Relaxed surfaces of TaNb2SnC2 (P63/mmc)

Miller indices refer to the conventional cell with roughly a = 3.2 Å, c = 18.8 Å. A slab's termination, or an adsorbate's site, needn't be the most stable one. Unless it was free, the lattice is the bulk crystal's, which may come from another functional.

A (0001) slab (4 C, 4 Nb, 2 Sn and 2 Ta atoms), relaxed in RPBE with the first 6 atoms held:
12
Lattice="3.1927 0 0 -1.5964 2.765 0 0 0 32.1974" pbc="T T F"
Sn 0 0 6.059
Nb 0 1.843 8.627
C 1.596 0.922 9.826
Ta 0 0 11.126
C 0 1.843 12.426
Nb 1.596 0.922 13.645
Sn 0 0 16.058
Nb 1.596 0.922 18.449
C 0 1.843 19.661
Ta 0 0 20.964
C 1.596 0.922 22.294
Nb 0 1.843 23.424

A (0001) slab with CO added as an adsorbate (17 C, 16 Nb, 1 O, 8 Sn and 8 Ta atoms), relaxed in RPBE with the first 24 atoms held:
50
Lattice="6.3854 0 0 -3.1927 5.53 0 0 0 32.1974" pbc="T T F"
Sn 0 0 6.059
Sn 3.193 0 6.059
Sn -1.596 2.765 6.059
Sn 1.596 2.765 6.059
Nb 0 1.843 8.627
Nb 3.193 1.843 8.627
Nb -1.596 4.608 8.627
Nb 1.596 4.608 8.627
C 1.596 0.922 9.826
C 4.789 0.922 9.826
C 0 3.687 9.826
C 3.193 3.687 9.826
Ta 0 0 11.126
Ta 3.193 0 11.126
Ta -1.596 2.765 11.126
Ta 1.596 2.765 11.126
C 0 1.843 12.426
C 3.193 1.843 12.426
C -1.596 4.608 12.426
C 1.596 4.608 12.426
Nb 1.596 0.922 13.645
Nb 4.789 0.922 13.645
Nb 0 3.687 13.645
Nb 3.193 3.687 13.645
Sn -1.591 2.767 16.061
Sn 1.598 2.765 16.059
Sn -3.189 5.528 16.061
Sn 0.001 5.525 16.061
Nb 1.607 0.919 18.469
Nb 4.798 0.917 18.466
Nb 0.002 3.686 18.474
Nb 3.202 3.68 18.469
C 0.006 1.837 19.679
C 3.205 1.837 19.675
C -1.587 4.604 19.69
C 1.605 4.607 19.679
Ta -1.567 2.756 20.99
Ta 1.604 2.761 20.961
Ta -3.186 5.527 20.98
Ta 0.023 5.51 20.99
C 1.594 0.926 22.286
C 4.799 0.917 22.326
C 0.019 3.677 22.309
C 3.189 3.688 22.286
Nb 3.185 1.849 23.426
Nb 0.007 1.821 23.508
Nb 1.621 4.615 23.507
Nb -1.692 4.665 23.524
C -2.993 5.416 24.898
O 5.558 0.479 25.384

A (0001) slab with CO added as an adsorbate (17 C, 16 Nb, 1 O, 8 Sn and 8 Ta atoms), relaxed in RPBE with the first 24 atoms held:
50
Lattice="6.3854 0 0 -3.1927 5.53 0 0 0 32.1974" pbc="T T F"
Sn 0 0 6.059
Sn 3.193 0 6.059
Sn -1.596 2.765 6.059
Sn 1.596 2.765 6.059
Nb 0 1.843 8.627
Nb 3.193 1.843 8.627
Nb -1.596 4.608 8.627
Nb 1.596 4.608 8.627
C 1.596 0.922 9.826
C 4.789 0.922 9.826
C 0 3.687 9.826
C 3.193 3.687 9.826
Ta 0 0 11.126
Ta 3.193 0 11.126
Ta -1.596 2.765 11.126
Ta 1.596 2.765 11.126
C 0 1.843 12.426
C 3.193 1.843 12.426
C -1.596 4.608 12.426
C 1.596 4.608 12.426
Nb 1.596 0.922 13.645
Nb 4.789 0.922 13.645
Nb 0 3.687 13.645
Nb 3.193 3.687 13.645
Sn -1.596 2.765 16.06
Sn 1.596 2.764 16.062
Sn 0.002 5.529 16.062
Sn 3.191 5.529 16.062
Nb 1.596 0.919 18.467
Nb 4.789 0.931 18.472
Nb -0.009 3.684 18.465
Nb 3.202 3.684 18.465
C -0.001 1.841 19.681
C 3.194 1.841 19.681
C -1.596 4.606 19.684
C 1.596 4.611 19.669
Ta 1.596 2.767 20.954
Ta 4.789 2.758 21.016
Ta 0.007 5.525 20.984
Ta 3.185 5.525 20.984
C 1.596 0.939 22.218
C 0.027 3.683 22.309
C 3.166 3.683 22.309
C 4.789 0.914 22.363
Nb 1.596 4.575 23.443
Nb 0.05 1.827 23.487
Nb 3.143 1.827 23.487
Nb -1.596 4.681 23.493
C 1.596 0.604 24.935
O 1.596 1.776 25.427

A (0001) slab with CO added as an adsorbate (17 C, 16 Nb, 1 O, 8 Sn and 8 Ta atoms), relaxed in RPBE with the first 24 atoms held:
50
Lattice="6.3854 0 0 -3.1927 5.53 0 0 0 32.1974" pbc="T T F"
Sn 0 0 6.059
Sn 3.193 0 6.059
Sn -1.596 2.765 6.059
Sn 1.596 2.765 6.059
Nb 0 1.843 8.627
Nb 3.193 1.843 8.627
Nb -1.596 4.608 8.627
Nb 1.596 4.608 8.627
C 1.596 0.922 9.826
C 4.789 0.922 9.826
C 0 3.687 9.826
C 3.193 3.687 9.826
Ta 0 0 11.126
Ta 3.193 0 11.126
Ta -1.596 2.765 11.126
Ta 1.596 2.765 11.126
C 0 1.843 12.426
C 3.193 1.843 12.426
C -1.596 4.608 12.426
C 1.596 4.608 12.426
Nb 1.596 0.922 13.645
Nb 4.789 0.922 13.645
Nb 0 3.687 13.645
Nb 3.193 3.687 13.645
Sn 0 0.002 16.063
Sn 3.193 0.001 16.062
Sn -1.596 2.766 16.063
Sn 1.596 2.766 16.063
Nb 1.593 0.926 18.463
Nb 4.792 0.926 18.463
Nb 0 3.685 18.462
Nb 3.193 3.689 18.469
C 0 1.845 19.673
C 3.193 1.845 19.67
C -1.595 4.611 19.67
C 1.595 4.611 19.67
Ta 3.193 0.002 20.96
Ta 1.601 2.769 20.981
Ta 4.785 2.769 20.981
Ta 3.193 5.528 20.981
C 1.61 0.917 22.302
C 4.775 0.917 22.302
C 0 3.706 22.297
C 3.193 3.689 22.314
Nb 3.193 1.837 23.44
Nb -1.59 4.614 23.44
Nb 1.59 4.614 23.44
Nb 0 1.853 23.466
C 0 1.96 25.581
O 0 2.019 26.747
